Relaxed crystal structures

AlIrO3 (R3m), relaxed in r2SCAN:
{"group": "R3m", "cell": {"a": 3.167, "c": 17.318}, "sites": [["Al", "3a", 0, 0, 0], ["Ir", "3a", 0, 0, 0.4977], ["O", "3a", 0, 0, 0.1095], ["O", "3a", 0, 0, 0.6672], ["O", "3a", 0, 0, 0.8882]]}

AlIrO3 (C2/m), relaxed in r2SCAN:
{"group": "C2/m", "cell": {"a": 12.232, "b": 3.125, "c": 5.758, "beta": 100.37}, "sites": [["Al", "4i", 0.0858, 0, 0.8004], ["Ir", "4i", 0.3445, 0, 0.6745], ["O", "4i", 0.1511, 0, 0.0981], ["O", "4i", 0.1731, 0, 0.576], ["O", "4i", 0.4827, 0, 0.2482]]}

GaAlO3 (R3m), relaxed in r2SCAN:
{"group": "R3m", "cell": {"a": 3.063, "c": 17.538}, "sites": [["Al", "3a", 0, 0, 0], ["Ga", "3a", 0, 0, 0.5002], ["O", "3a", 0, 0, 0.1096], ["O", "3a", 0, 0, 0.6661], ["O", "3a", 0, 0, 0.8894]]}

AlIrO3 (R3c), relaxed in r2SCAN:
{"group": "R3c", "cell": {"a": 5.018, "c": 13.451}, "sites": [["Al", "6a", 0, 0, 0.356], ["Ir", "6a", 0, 0, 0.1569], ["O", "18b", 0.3217, 0.0348, 0.2566]]}

AlIrO3 (P21/c), relaxed in r2SCAN:
{"group": "P2_1/c", "cell": {"a": 32.067, "b": 4.742, "c": 5.183, "beta": 92.05}, "sites": [["Al", "4e", 0.0322, -0.0001, 0.6901], ["Al", "4e", 0.0762, 0.0007, 0.2647], ["Al", "4e", 0.1406, 0.5026, 0.1459], ["Al", "4e", 0.1844, 0.4992, 0.7205], ["Ir", "4e", 0.2571, 0.5016, 0.0924], ["Ir", "4e", 0.3361, 0.4991, 0.4652], ["Ir", "4e", 0.4183, 0.5037, 0.836], ["Ir", "4e", 0.5086, 0.3218, 0.1769], ["O", "4e", 0.021, 0.8467, 0.338], ["O", "4e", 0.0542, 0.3068, 0.4773], ["O", "4e", 0.0873, 0.8464, 0.6165], ["O", "4e", 0.1295, 0.3443, 0.7936], ["O", "4e", 0.1619, 0.8064, 0.9347], ["O", "4e", 0.1967, 0.337, 0.0589], ["O", "4e", 0.2356, 0.6631, 0.7611], ["O", "4e", 0.2794, 0.329, 0.4157], ["O", "4e", 0.3137, 0.6714, 0.1424], ["O", "4e", 0.3578, 0.3231, 0.7852], ["O", "4e", 0.3933, 0.6785, 0.5216], ["O", "4e", 0.4399, 0.3106, 0.143]]}

AlIrO3 (Pc), relaxed in r2SCAN:
{"group": "Pc", "cell": {"a": 32.115, "b": 4.739, "c": 5.183, "beta": 92.1}, "sites": [["Al", "2a", 0.0322, 0.7504, 0.6901], ["Al", "2a", 0.0761, 0.75, 0.2649], ["Al", "2a", 0.1406, 0.2497, 0.1455], ["Al", "2a", 0.1842, 0.2483, 0.7228], ["Al", "2a", 0.9679, 0.7501, 0.3096], ["Al", "2a", 0.9239, 0.7493, 0.7345], ["Al", "2a", 0.8597, 0.247, 0.853], ["Al", "2a", 0.8157, 0.2508, 0.278], ["Ir", "2a", 0.26, 0.255, 0.085], ["Ir", "2a", 0.3327, 0.4279, 0.0765], ["Ir", "2a", 0.3495, 0.0723, 0.4309], ["Ir", "2a", 0.4226, 0.2464, 0.4147], ["Ir", "2a", 0.5045, 0.2508, 0.7856], ["Ir", "2a", 0.5841, 0.2498, 0.1585], ["Ir", "2a", 0.6638, 0.2499, 0.5326], ["Ir", "2a", 0.7429, 0.2485, 0.9066], ["O", "2a", 0.0206, 0.5959, 0.3382], ["O", "2a", 0.0536, 0.0568, 0.4782], ["O", "2a", 0.087, 0.5969, 0.617], ["O", "2a", 0.1286, 0.0958, 0.7925], ["O", "2a", 0.1623, 0.5558, 0.9343], ["O", "2a", 0.1949, 0.0857, 0.0593], ["O", "2a", 0.9786, 0.9029, 0.6616], ["O", "2a", 0.9453, 0.4432, 0.5227], ["O", "2a", 0.9124, 0.9041, 0.3829], ["O", "2a", 0.8702, 0.4056, 0.2052], ["O", "2a", 0.8378, 0.9437, 0.0645], ["O", "2a", 0.8029, 0.4137, 0.9404], ["O", "2a", 0.237, 0.4187, 0.7621], ["O", "2a", 0.2796, 0.0649, 0.3952], ["O", "2a", 0.4006, 0.4406, 0.1091], ["O", "2a", 0.4477, 0.0693, 0.7282], ["O", "2a", 0.4823, 0.4302, 0.468], ["O", "2a", 0.5282, 0.0708, 0.1028], ["O", "2a", 0.5606, 0.4266, 0.8384], ["O", "2a", 0.6078, 0.0726, 0.4781], ["O", "2a", 0.6402, 0.4273, 0.2131], ["O", "2a", 0.6865, 0.0778, 0.8559], ["O", "2a", 0.7203, 0.4241, 0.5853], ["O", "2a", 0.7644, 0.0859, 0.237]]}

AlIrO3 (P21/c), relaxed in r2SCAN:
{"group": "P2_1/c", "cell": {"a": 32.134, "b": 4.687, "c": 5.22, "beta": 91.71}, "sites": [["Al", "4e", 0.0321, 0.0004, 0.3239], ["Al", "4e", 0.0763, 0.0013, 0.7645], ["Al", "4e", 0.1405, 0.5034, 0.9111], ["Al", "4e", 0.1844, 0.4993, 0.3517], ["Ir", "4e", 0.2572, 0.5015, 0.0128], ["Ir", "4e", 0.3364, 0.4994, 0.6771], ["Ir", "4e", 0.4191, 0.5046, 0.349], ["Ir", "4e", 0.5089, 0.2286, 0.1254], ["O", "4e", 0.021, 0.8463, 0.6698], ["O", "4e", 0.0542, 0.3076, 0.5443], ["O", "4e", 0.0873, 0.846, 0.4187], ["O", "4e", 0.1295, 0.3438, 0.2576], ["O", "4e", 0.1618, 0.8072, 0.1297], ["O", "4e", 0.1967, 0.3365, 0.0202], ["O", "4e", 0.2355, 0.664, 0.3323], ["O", "4e", 0.2798, 0.3272, 0.7021], ["O", "4e", 0.3135, 0.6738, -0.013], ["O", "4e", 0.3587, 0.3185, 0.3716], ["O", "4e", 0.3931, 0.685, 0.645], ["O", "4e", 0.442, 0.2969, 0.0614]]}

AlRhO3 (Pc), no spin, relaxed in r2SCAN:
{"group": "Pc", "cell": {"a": 31.33, "b": 4.736, "c": 5.18, "beta": 93.33}, "sites": [["Al", "2a", 0.0322, 0.7501, 0.6901], ["Al", "2a", 0.0774, 0.7505, 0.2711], ["Al", "2a", 0.1434, 0.2525, 0.1607], ["Al", "2a", 0.1881, 0.2477, 0.7419], ["Al", "2a", 0.9663, 0.75, 0.3012], ["Al", "2a", 0.9211, 0.7494, 0.7202], ["Al", "2a", 0.8551, 0.2477, 0.8304], ["Al", "2a", 0.8102, 0.251, 0.2491], ["Rh", "2a", 0.2631, 0.2617, 0.1124], ["Rh", "2a", 0.3311, 0.5862, 0.0523], ["Rh", "2a", 0.3473, -0.0856, 0.4463], ["Rh", "2a", 0.4159, 0.2405, 0.3873], ["Rh", "2a", 0.4968, 0.2508, 0.7568], ["Rh", "2a", 0.577, 0.2499, 0.1271], ["Rh", "2a", 0.6571, 0.2501, 0.4992], ["Rh", "2a", 0.7364, 0.2479, 0.8724], ["O", "2a", 0.0207, 0.5965, 0.3367], ["O", "2a", 0.0547, 0.0568, 0.4806], ["O", "2a", 0.0887, 0.5963, 0.6241], ["O", "2a", 0.1318, 0.0945, 0.8067], ["O", "2a", 0.1655, 0.5561, 0.9516], ["O", "2a", 0.2002, 0.0876, 0.0825], ["O", "2a", 0.9777, 0.9033, 0.6546], ["O", "2a", 0.9436, 0.4432, 0.5108], ["O", "2a", 0.9097, 0.9037, 0.3671], ["O", "2a", 0.8665, 0.4053, 0.1842], ["O", "2a", 0.833, 0.9434, 0.0389], ["O", "2a", 0.798, 0.4119, 0.9081], ["O", "2a", 0.2414, 0.404, 0.7755], ["O", "2a", 0.2885, 0.0949, 0.4442], ["O", "2a", 0.3895, 0.4054, 0.056], ["O", "2a", 0.4392, 0.0843, 0.7168], ["O", "2a", 0.474, 0.4266, 0.4331], ["O", "2a", 0.5197, 0.0758, 0.0795], ["O", "2a", 0.5541, 0.4242, 0.8033], ["O", "2a", 0.5996, 0.0779, 0.452], ["O", "2a", 0.6344, 0.4218, 0.1741], ["O", "2a", 0.6787, 0.0841, 0.8286], ["O", "2a", 0.7148, 0.4204, 0.5466], ["O", "2a", 0.7574, 0.0884, 0.206]]}

AlIrO3 (Pc), relaxed in r2SCAN:
{"group": "Pc", "cell": {"a": 31.645, "b": 4.741, "c": 5.206, "beta": 92.44}, "sites": [["Al", "2a", 0.0322, 0.7501, 0.6901], ["Al", "2a", 0.0766, 0.7505, 0.2665], ["Al", "2a", 0.1421, 0.2525, 0.1501], ["Al", "2a", 0.1858, 0.2462, 0.727], ["Al", "2a", 0.967, 0.7501, 0.3071], ["Al", "2a", 0.9225, 0.7492, 0.7306], ["Al", "2a", 0.8573, 0.2473, 0.8467], ["Al", "2a", 0.8129, 0.2507, 0.2701], ["Ir", "2a", 0.2618, 0.2655, 0.0897], ["Ir", "2a", 0.3297, 0.5775, 0.0545], ["Ir", "2a", 0.3467, 0.9227, 0.4362], ["Ir", "2a", 0.415, 0.2368, 0.4008], ["Ir", "2a", 0.4975, 0.2516, 0.7709], ["Ir", "2a", 0.5783, 0.2498, 0.1443], ["Ir", "2a", 0.6591, 0.25, 0.5201], ["Ir", "2a", 0.7392, 0.2485, 0.8962], ["O", "2a", 0.0206, 0.5963, 0.3375], ["O", "2a", 0.0542, 0.0568, 0.4785], ["O", "2a", 0.0878, 0.5964, 0.6188], ["O", "2a", 0.1302, 0.0942, 0.7967], ["O", "2a", 0.1636, 0.5558, 0.9392], ["O", "2a", 0.198, 0.0871, 0.0664], ["O", "2a", 0.9782, 0.9031, 0.6598], ["O", "2a", 0.9445, 0.4431, 0.5192], ["O", "2a", 0.9111, 0.9039, 0.3783], ["O", "2a", 0.8683, 0.4057, 0.1996], ["O", "2a", 0.8355, 0.9436, 0.0571], ["O", "2a", 0.8003, 0.4138, 0.9318], ["O", "2a", 0.2384, 0.4075, 0.7571], ["O", "2a", 0.2868, 0.0999, 0.4252], ["O", "2a", 0.3891, 0.4028, 0.0675], ["O", "2a", 0.4406, 0.0781, 0.7233], ["O", "2a", 0.4736, 0.4329, 0.4526], ["O", "2a", 0.5217, 0.0695, 0.0875], ["O", "2a", 0.5542, 0.4292, 0.8252], ["O", "2a", 0.6022, 0.0721, 0.4637], ["O", "2a", 0.6352, 0.4277, 0.2004], ["O", "2a", 0.682, 0.0777, 0.8438], ["O", "2a", 0.7164, 0.4244, 0.5748], ["O", "2a", 0.761, 0.0858, 0.2267]]}
